Relaxed structures: Fm-3m Al(111) on R-3m Bi3Se4(0001)

7 cells of Al(111) on 3 of Bi3Se4(0001), with [12-3] along [10-10]; the film is strained by +0.7% and +0.7% in the plane and −0.4% along its normal. The learned potential PET-MAD placed the film on the substrate, for up to three pairs of terminations. DFT then relaxed up to 6 Å on each side of the interface, with the rest of the substrate held and the rest of the film rigid, and the same atoms of each slab alone.

The interface (Al42Bi9Se12), relaxed in r2SCAN+rVV10:
63
Lattice="0 7.4947 0 -6.4906 -3.7473 0 0 0 38.4" pbc="T T F"
Se -4.329 0.002 6.748
Se -0.002 0.002 6.748
Se -2.166 3.749 6.748
Bi -2.163 -1.249 8.142
Bi -4.326 2.499 8.142
Bi 0.001 2.499 8.142
Se -4.328 -2.497 10.126
Se -2.164 1.25 10.126
Se -0.001 4.997 10.126
Bi -4.327 0 11.757
Bi 0 0 11.757
Bi -2.163 3.747 11.757
Se -4.348 2.519 13.243
Se -6.484 -1.242 13.299
Se -2.15 6.229 13.301
Bi -0.73 4.01 15.75
Bi -3.179 2.117 15.854
Bi -5.521 3.643 17.188
Se -5.281 -1.077 17.307
Se -1.6 5.2 18.259
Se -2.213 1.364 18.473
Al -5.646 -1.152 19.914
Al -4.779 3.636 20.032
Al -1.94 3.222 20.116
Al -3.906 0.94 20.229
Al -0.048 5.241 20.216
Al -3.013 -1.693 20.292
Al -0.911 0.42 20.372
Al -3.523 2.543 22.447
Al -4.506 -2.287 22.52
Al -2.591 -0.111 22.518
Al -0.754 2.038 22.507
Al -1.683 4.701 22.477
Al -5.386 0.361 22.553
Al -6.269 3.047 22.561
Al -6.007 -2.817 24.829
Al -4.153 -0.675 24.829
Al -2.298 1.466 24.829
Al -5.08 2.001 24.829
Al -0.444 3.607 24.829
Al -3.225 4.143 24.829
Al -1.371 6.284 24.829
Al -5.698 -1.211 27.116
Al -1.062 0.395 27.116
Al -3.844 0.931 27.116
Al -1.989 3.072 27.116
Al -4.771 3.607 27.116
Al -0.135 5.213 27.116
Al -2.916 5.749 27.116
Al -4.461 -2.284 29.399
Al -2.607 -0.143 29.399
Al -5.388 0.392 29.399
Al -0.752 1.998 29.399
Al -3.534 2.534 29.399
Al -6.315 3.069 29.399
Al -1.679 4.675 29.399
Al -6.011 -2.822 31.708
Al -4.156 -0.681 31.708
Al -2.302 1.461 31.708
Al -5.084 1.996 31.708
Al -0.448 3.602 31.708
Al -3.229 4.137 31.708
Al -1.375 6.279 31.708

The strained slab of Fm-3m Al(111) alone (Al42), relaxed in r2SCAN+rVV10:
42
Lattice="0 7.4947 0 -6.4906 -3.7473 0 0 0 25.6" pbc="T T F"
Al -5.676 -1.161 7.021
Al -1.04 0.445 7.021
Al -3.822 0.98 7.021
Al -1.967 3.122 7.021
Al -4.749 3.657 7.021
Al -0.113 5.263 7.021
Al -2.894 5.798 7.021
Al -4.443 -2.252 9.344
Al -2.589 -0.111 9.344
Al -5.371 0.425 9.344
Al -0.735 2.031 9.344
Al -3.516 2.566 9.344
Al -6.298 3.101 9.344
Al -1.662 4.707 9.344
Al -5.997 -2.791 11.657
Al -4.142 -0.649 11.657
Al -2.288 1.492 11.657
Al -5.07 2.027 11.657
Al -0.433 3.633 11.657
Al -3.215 4.169 11.657
Al -1.361 6.31 11.657
Al -5.688 -1.185 13.944
Al -1.052 0.421 13.944
Al -3.833 0.957 13.944
Al -1.979 3.098 13.944
Al -4.761 3.633 13.944
Al -0.124 5.239 13.944
Al -2.906 5.775 13.944
Al -4.451 -2.258 16.227
Al -2.596 -0.117 16.227
Al -5.378 0.418 16.227
Al -0.742 2.024 16.227
Al -3.523 2.56 16.227
Al -6.305 3.095 16.227
Al -1.669 4.701 16.227
Al -6.001 -2.796 18.535
Al -4.146 -0.655 18.535
Al -2.292 1.487 18.535
Al -5.073 2.022 18.535
Al -0.437 3.628 18.535
Al -3.219 4.163 18.535
Al -1.365 6.305 18.535
